Relaxed surfaces of Ga27As26N (P1)

Miller indices refer to the conventional cell with roughly a = 7.0 Å, b = 13.4 Å, c = 14.5 Å, alpha = 67.9°, beta = 85.4°, gamma = 85.0°. A slab's termination, or an adsorbate's site, needn't be the most stable one. Unless it was free, the lattice is the bulk crystal's, which may come from another functional.

A (10-1) slab (52 As, 54 Ga and 2 N atoms), relaxed in r2SCAN with the first 36 atoms held:
108
Lattice="13.1815 0 0 5.9935 15.2545 0 0 0 23.995" pbc="T T F"
Ga 4.931 8.264 10.691
As 4.845 3.946 10.938
As 8.336 5.563 10.947
As 10.822 0.403 11.021
Ga 3.639 1.782 10.971
As 1.22 2.077 11.036
Ga 7.217 3.406 11.014
Ga 10.76 5.112 10.976
Ga 14.387 6.782 11.002
As 11.973 7.217 11.028
As 15.69 8.833 10.957
Ga 8.415 10.164 10.988
Ga 12.014 11.853 11.003
As 9.616 12.295 11.002
Ga 15.666 13.506 11.038
As 13.251 13.954 11.023
As 6.005 10.481 11.052
Ga 6.018 15.172 11.064
As 5.434 7.296 12.931
As 4.229 0.469 12.962
Ga 10.216 1.683 13.008
As 7.818 2.115 12.996
Ga 13.79 3.386 13.004
As 11.382 3.826 12.977
Ga 4.25 5.147 13
As 15.012 5.502 12.993
Ga 7.809 6.779 12.985
Ga 11.362 8.497 13.032
As 8.936 8.94 13.034
Ga 15.056 10.114 12.974
As 12.639 10.565 12.978
As 16.289 12.21 13.041
Ga 9.02 13.586 12.989
Ga 12.613 15.245 12.99
As 6.603 13.848 13.072
Ga 5.509 11.605 13.266
As 10.758 0.561 6.773
As 1.16 2.274 6.784
As 4.753 4.133 6.841
As 8.225 5.762 6.843
As 11.933 7.363 6.762
As 9.53 12.438 6.76
As 13.15 14.123 6.771
As 15.733 8.848 6.856
As 5.924 10.488 6.925
Ga 11.841 12.198 7.425
Ga 15.459 13.885 7.443
Ga 13.063 0.331 7.456
Ga 3.466 2.165 7.488
Ga 7.04 3.778 7.467
Ga 10.569 5.51 7.479
Ga 14.225 7.074 7.463
Ga 8.263 10.511 7.471
Ga 4.802 8.482 7.742
Ga 10.261 1.655 8.936
Ga 11.375 8.4 8.94
Ga 15.037 10.053 8.913
Ga 9.049 13.538 8.929
Ga 12.666 15.206 8.943
As 4.259 0.439 8.995
As 7.847 2.106 9.012
Ga 13.863 3.345 8.961
As 11.435 3.821 8.992
Ga 4.412 5.401 8.957
As 15.093 5.493 9.046
Ga 7.452 6.82 8.963
As 8.944 8.819 9.024
As 12.607 10.53 8.994
Ga 5.441 11.76 9
As 16.214 12.215 9.014
As 6.63 13.918 9.029
N 5.433 7.17 9.073
Ga 5.023 8.77 14.944
N 6.037 10.544 14.887
As 9.568 12.209 14.938
As 10.817 0.354 15.009
As 1.215 2.047 15.003
As 4.837 3.826 14.996
As 8.438 5.496 14.992
As 12.033 7.214 15.021
As 15.711 8.879 14.96
Ga 8.063 10.208 15.001
Ga 12.004 11.779 15.046
As 13.214 13.921 14.997
Ga 3.641 1.674 15.06
Ga 7.243 3.353 15.075
Ga 10.848 5.055 15.073
Ga 14.465 6.75 15.059
Ga 15.642 13.442 15.088
Ga 6.036 15.124 15.118
Ga 5.417 11.837 16.245
Ga 4.05 5.556 16.492
Ga 7.645 7.184 16.515
Ga 11.168 8.913 16.522
Ga 14.84 10.47 16.531
Ga 8.881 13.87 16.526
Ga 6.447 0.33 16.568
Ga 10.051 2.024 16.576
Ga 13.658 3.727 16.572
As 5.347 7.536 17.079
As 8.821 9.174 17.142
As 16.353 12.237 17.138
As 4.133 0.562 17.22
As 7.74 2.258 17.238
As 11.346 3.957 17.235
As 14.939 5.672 17.235
As 12.546 10.759 17.236
As 6.558 13.806 17.151

A (10-1) slab (52 As, 54 Ga and 2 N atoms), relaxed in r2SCAN with the first 36 atoms held:
108
Lattice="13.1815 0 0 5.9935 15.2545 0 0 0 24.2501" pbc="T T F"
Ga 4.406 5.41 11.202
Ga 7.451 6.847 11.242
N 5.424 7.189 11.238
Ga 11.36 8.427 11.247
As 8.929 8.858 11.24
As 4.246 0.452 11.254
Ga 10.233 1.697 11.269
As 7.831 2.132 11.265
Ga 13.864 3.386 11.277
As 11.444 3.824 11.267
As 15.098 5.527 11.27
Ga 14.981 10.12 11.26
As 12.573 10.559 11.254
Ga 5.424 11.819 11.319
As 16.201 12.247 11.265
Ga 9.025 13.58 11.254
As 6.61 13.956 11.272
Ga 12.645 15.252 11.276
Ga 4.931 8.264 12.931
Ga 3.639 1.782 13.211
As 4.845 3.946 13.178
Ga 10.76 5.112 13.216
As 8.336 5.563 13.187
Ga 14.387 6.782 13.242
As 15.69 8.833 13.197
Ga 8.415 10.164 13.228
Ga 12.014 11.853 13.243
As 9.616 12.295 13.242
As 10.822 0.403 13.261
As 1.22 2.077 13.276
Ga 7.217 3.406 13.255
As 11.973 7.217 13.268
As 6.005 10.481 13.293
Ga 15.666 13.506 13.278
As 13.251 13.954 13.263
Ga 6.018 15.172 13.304
As 4.144 0.619 7.041
As 7.742 2.261 7.004
As 11.294 3.989 7.048
As 14.919 5.661 7.007
As 8.952 9.062 7.003
As 12.627 10.685 7.043
As 16.165 12.38 7.044
As 6.537 14.04 7.064
As 5.322 7.428 7.218
Ga 6.45 0.344 7.692
Ga 10.042 2.035 7.69
Ga 13.617 3.749 7.694
Ga 4.047 5.439 7.669
Ga 7.666 7.135 7.683
Ga 11.255 8.809 7.678
Ga 14.935 10.434 7.741
Ga 8.858 13.926 7.702
Ga 5.261 12.094 7.758
Ga 3.652 1.711 9.214
Ga 7.243 3.347 9.167
Ga 10.782 5.051 9.231
Ga 14.424 6.707 9.205
Ga 8.438 10.133 9.184
Ga 12.051 11.801 9.176
Ga 15.638 13.496 9.194
Ga 6.041 15.191 9.196
As 10.826 0.389 9.269
As 1.234 2.09 9.263
As 4.856 3.867 9.293
As 8.356 5.517 9.319
As 12.015 7.158 9.262
As 15.697 8.789 9.344
As 9.646 12.265 9.259
As 13.231 13.947 9.268
As 6.028 10.464 9.37
Ga 4.938 8.236 9.544
As 5.465 7.183 15.1
As 4.231 0.433 15.212
As 7.818 2.088 15.248
As 11.393 3.808 15.227
As 15.031 5.49 15.239
As 9.016 8.86 15.249
As 12.66 10.537 15.234
Ga 10.224 1.647 15.329
Ga 13.808 3.359 15.317
Ga 4.263 5.066 15.309
Ga 7.849 6.717 15.294
Ga 15.099 10.082 15.3
As 16.244 12.234 15.307
Ga 9.036 13.531 15.311
As 6.618 13.878 15.306
Ga 12.62 15.193 15.321
Ga 11.431 8.436 15.364
Ga 5.456 11.71 15.405
Ga 4.882 9.009 16.62
N 6.074 10.467 16.731
Ga 7.957 10.494 16.695
Ga 13.009 0.319 16.847
Ga 3.452 2.059 16.818
Ga 7.071 3.751 16.833
Ga 10.7 5.464 16.846
Ga 14.381 7.17 16.849
Ga 11.748 12.123 16.83
Ga 15.37 13.875 16.864
As 10.693 0.555 17.505
As 1.128 2.259 17.481
As 4.752 3.989 17.483
As 8.368 5.688 17.485
As 12.038 7.379 17.519
As 15.755 9.102 17.473
As 9.39 12.354 17.457
As 13.041 14.082 17.498

A (001) slab (52 As, 54 Ga and 2 N atoms), relaxed in r2SCAN with the first 36 atoms held:
108
Lattice="13.1815 0 0 -1.1971 13.7115 0 0 0 27.2037" pbc="T T F"
As 12.016 6.812 11.479
As 11.418 13.668 11.479
Ga 11.448 4.445 11.593
Ga 10.849 11.301 11.593
As 9.042 4.24 12
As 8.444 11.096 12
Ga 8.435 1.881 12.19
Ga 7.837 8.737 12.19
As 6.017 1.679 12.414
As 5.418 8.535 12.414
Ga 4.807 6.177 12.58
Ga 4.208 13.033 12.58
As 2.399 5.984 12.976
As 1.8 12.839 12.976
Ga 1.848 3.612 13.075
Ga 1.249 10.468 13.075
As 12.627 3.401 13.455
As 12.029 10.257 13.455
Ga 12.013 1.041 13.58
Ga 11.415 7.897 13.58
As 9.642 0.841 14.087
Ga 8.448 5.311 14.113
As 9.043 7.697 14.087
Ga 7.849 12.167 14.113
As 6.028 5.142 14.425
As 5.429 11.997 14.425
Ga 5.479 2.771 14.539
Ga 4.881 9.627 14.539
As 3.059 2.563 14.925
As 2.46 9.419 14.925
Ga 2.375 0.232 15.082
Ga 1.776 7.087 15.082
As 13.132 0.035 15.489
Ga 12.006 4.518 15.54
As 12.534 6.89 15.489
Ga 11.408 11.374 15.54
As 1.478 9.339 6.881
As 11.913 0.143 7.318
As 11.249 6.91 7.296
Ga 0.429 7.368 7.558
As 8.276 4.345 7.825
As 7.733 11.217 7.811
Ga 0.982 0.895 7.949
Ga 10.632 4.745 8.122
Ga 10.111 11.635 8.093
As 5.326 1.826 8.22
As 4.705 8.673 8.207
Ga 7.679 2.168 8.641
Ga 7.092 9.02 8.627
As 1.809 5.734 8.837
Ga 0.714 10.347 8.893
As 1.227 12.824 8.91
Ga 1.257 3.255 8.975
Ga 4.125 6.478 8.977
Ga 3.573 13.378 9.042
As 12.028 3.352 9.506
Ga 10.858 7.855 9.541
As 11.494 10.231 9.485
Ga 11.388 0.994 9.57
As 9.021 0.765 10.086
Ga 7.85 5.277 10.079
As 8.476 7.648 10.08
Ga 7.25 12.094 10.064
Ga 4.824 2.693 10.5
As 5.428 5.078 10.471
Ga 4.179 9.527 10.485
As 4.832 11.907 10.478
As 1.79 9.367 10.93
As 2.44 2.501 10.993
Ga 1.24 6.95 11.034
Ga 1.843 0.136 11.103
As 9.622 4.259 16.014
As 9.018 11.186 15.975
Ga 9.176 1.808 16.234
Ga 8.583 8.737 16.247
As 6.694 1.76 16.373
As 6.102 8.571 16.536
Ga 4.827 13.164 16.5
Ga 5.492 6.097 16.697
As 3 5.984 16.939
As 2.409 12.889 16.94
Ga 2.49 3.566 17.132
Ga 1.867 10.502 17.076
As -0.008 3.371 17.365
As -0.569 10.281 17.391
Ga 12.246 1.077 17.565
Ga 11.707 7.936 17.554
N 10.235 0.854 17.706
N 9.756 8.149 17.707
Ga 8.501 12.632 17.895
Ga 8.749 4.845 18.22
Ga 5.062 10.015 18.274
Ga 5.996 2.634 18.547
As 6.101 12.453 18.482
Ga 2.602 0.635 18.62
Ga 1.938 7.405 18.605
As 6.46 5.131 18.746
Ga 9.56 9.542 18.831
Ga 11.759 11.818 19.039
Ga 12.161 4.744 19.053
Ga 9.396 1.79 19.217
As 3.594 2.724 19.176
As 2.836 9.627 19.187
As 0.374 0.326 19.573
As -0.319 7.019 19.558
As 7.271 0.862 19.979
As 9.522 11.52 20.006
As 10.088 3.984 20.088

A (101) slab (52 As, 54 Ga and 2 N atoms), relaxed in r2SCAN with the first 39 atoms held:
108
Lattice="13.1815 0 0 4.7964 14.6314 0 0 0 26.1968" pbc="T T F"
As 11.973 0.937 10.981
As 8.929 3.541 11.142
Ga 8.421 5.925 11.093
Ga 5.42 8.413 11.269
As 6.004 6.009 11.354
Ga 15.628 11.103 11.539
Ga 4.931 1.818 11.639
As 3.035 8.729 11.64
Ga 12.605 13.72 11.758
As 13.226 11.358 11.891
As 10.23 14.063 12.148
Ga 1.799 4.256 12.182
As 2.508 1.932 12.256
Ga 12.014 6.886 12.445
As 12.573 4.516 12.536
Ga 9.034 9.57 12.734
As 9.624 7.187 12.818
Ga 6.078 12.076 12.92
As 6.615 9.688 13.012
Ga 11.362 0.046 13.185
As 16.839 12.337 13.271
Ga 8.415 2.678 13.359
As 8.936 0.301 13.548
Ga 5.424 5.192 13.6
As 6.005 2.809 13.655
Ga 15.611 7.853 13.834
As 3.019 5.485 13.918
Ga 12.612 10.476 14.083
As 13.213 8.113 14.179
Ga 1.875 1.03 14.47
As 10.24 10.851 14.478
Ga 9.801 13.31 14.525
Ga 12.014 3.644 14.743
As 7.311 13.322 14.66
As 12.639 1.289 14.839
Ga 9.025 6.267 14.998
As 9.616 3.902 15.103
Ga 6.004 8.843 15.22
As 6.61 6.47 15.315
As 11.629 0.493 6.845
As 8.026 2.941 7.105
Ga 10.378 2.369 7.278
As 5.217 5.476 7.328
As 15.425 8.237 7.463
Ga 7.565 5.206 7.609
As 12.469 10.912 7.692
Ga 4.545 7.728 7.852
Ga 14.823 10.511 8.027
As 9.583 13.723 8.049
As 1.928 1.421 8.172
Ga 11.906 13.187 8.322
As 11.937 4.058 8.43
Ga 14.316 3.586 8.682
Ga 4.32 1.388 8.765
As 9.042 6.778 8.754
Ga 11.416 6.318 8.94
As 5.994 9.364 8.968
Ga 15.648 14.571 9.026
Ga 8.36 9.031 9.185
As 16.127 12.098 9.286
Ga 5.277 11.641 9.397
Ga 7.452 2.373 9.475
As 8.416 0.08 9.601
Ga 4.914 4.538 9.647
N 5.452 2.593 9.838
Ga 15.102 7.494 9.816
As 2.491 5.09 9.977
Ga 12.104 10.208 10.029
As 12.697 7.82 10.256
Ga 9.094 12.873 10.312
Ga 1.204 0.811 10.506
As 9.692 10.476 10.508
As 6.67 13.048 10.706
Ga 11.35 3.278 10.8
As 3.602 9.163 15.562
Ga 16.266 11.596 15.568
As 13.797 11.838 15.731
Ga 12.918 14.206 15.815
Ga 5.581 1.731 15.937
N 10.835 14.347 15.899
As 3.137 2.235 16.173
Ga 2.532 4.625 16.201
As 13.268 4.852 16.458
Ga 12.68 7.233 16.464
As 10.248 7.529 16.73
Ga 9.724 9.954 16.719
As 7.245 10.21 16.874
Ga 6.49 12.68 16.954
Ga 11.859 0.335 17.08
Ga 8.935 2.895 17.337
Ga 5.898 5.35 17.449
Ga 2.711 7.848 17.409
As 17.311 12.624 17.475
Ga 10.091 13.406 17.464
As 9.438 0.533 17.629
Ga 12.953 10.539 17.562
As 6.538 3.001 17.787
Ga 2.058 1.105 18.01
As 3.559 5.723 18.121
Ga 12.291 3.581 18.284
Ga 7.069 8.447 18.393
As 13.739 8.397 18.361
Ga 9.372 6.12 18.518
As 10.834 11.277 18.463
As 7.98 13.699 18.649
As 13.091 1.458 19.002
As 10.147 4.021 19.261
As 7.144 6.45 19.487

A (012) slab (52 As, 54 Ga and 2 N atoms), relaxed in r2SCAN with the first 43 atoms held:
108
Lattice="6.8818 0 0 1.1471 24.7938 0 0 0 27.8874" pbc="T T F"
As 2.27 7.892 11.248
Ga 4.621 17.597 11.191
Ga 3.449 3.394 11.486
As 2.309 18.351 11.524
Ga 3.415 13.871 11.743
As 1.141 4.108 11.802
As 1.095 14.56 11.998
Ga 3.473 24.379 12.057
Ga 2.315 10.141 12.2
As 6.876 10.916 12.444
As 6.882 0.275 12.463
Ga 2.282 20.596 12.512
Ga 1.147 6.345 12.768
As 6.9 21.429 12.901
Ga 1.1 16.823 12.983
As 5.731 7.099 13.089
Ga 6.89 2.557 13.308
As 5.703 17.623 13.368
As 4.592 3.315 13.639
Ga 6.885 13.065 13.584
As 4.58 13.816 13.893
Ga 5.737 9.358 13.995
Ga 7 23.57 14.175
As 4.574 24.284 14.248
Ga 5.689 19.884 14.337
As 3.43 10.058 14.375
Ga 4.591 5.555 14.608
As 3.366 20.655 14.687
As 2.276 6.246 14.928
Ga 4.572 16.056 14.855
Ga 3.425 1.759 15.121
As 2.261 16.777 15.144
Ga 3.439 12.276 15.403
As 1.108 2.404 15.47
Ga 3.066 22.926 15.695
As 1.135 13 15.759
Ga 2.293 8.499 15.886
N 1.114 23.541 15.967
Ga 2.26 19.025 16.112
As 6.879 9.276 16.181
Ga 1.122 4.676 16.427
As 6.885 19.884 16.455
Ga 1.133 15.258 16.679
As 3.381 13.16 6.918
As 3.214 23.754 7.08
As 1.877 9.588 7.357
As 2.113 19.854 7.572
Ga 5.113 22.46 7.685
As 0.91 5.694 7.859
Ga 3.839 8.318 7.895
Ga 5.392 12.716 8.005
Ga 4.442 20.091 7.982
As 0.959 16.078 8.118
Ga 3.235 5.904 8.24
Ga 3.093 15.084 8.379
As 6.732 1.912 8.489
Ga 1.948 0.775 8.648
Ga 1.936 11.691 8.595
Ga 2.213 22.09 8.689
Ga 1.041 7.892 8.994
N 6.875 12.482 9.096
As 6.881 22.968 9.247
Ga 1.254 18.318 9.275
As 5.688 8.822 9.399
Ga 7.012 4.1 9.545
As 5.817 19.128 9.743
Ga 6.981 14.475 9.781
As 4.651 4.907 9.943
Ga 5.803 0.435 10.202
As 4.654 15.338 10.202
Ga 5.822 11.094 10.288
As 3.465 1.132 10.526
As 3.385 11.707 10.638
Ga 5.733 21.412 10.757
Ga 4.599 7.168 10.95
As 3.389 22.145 10.964
Ga 6.89 0.617 16.736
As 5.713 5.498 16.802
As 5.751 16.102 16.936
As 4.691 1.652 17.144
Ga 7.037 22.249 17.223
Ga 6.904 11.429 17.329
As 4.613 12.3 17.617
As 4.617 22.87 17.729
Ga 5.857 7.732 17.899
As 3.445 8.48 18.091
Ga 5.791 18.277 18.068
Ga 4.696 3.821 18.31
As 3.4 19.038 18.353
As 2.335 4.677 18.623
Ga 4.796 14.595 18.559
Ga 3.02 10.805 18.703
Ga 3.634 0.286 18.817
As 2.452 15.225 18.789
As 1.276 0.865 18.888
Ga 3.083 21.407 18.861
Ga 1.777 7.032 19.197
Ga 1.867 17.46 19.398
Ga 0.729 3.122 19.555
As 7.749 21.946 19.614
As 0.885 11.349 19.677
Ga 0.848 13.786 19.838
Ga 7.719 24.326 20.048
As 6.655 7.631 20.149
As 6.579 17.613 20.369
As 5.484 3.266 20.626
As 5.939 15.189 20.681
As 4.779 0.855 20.946
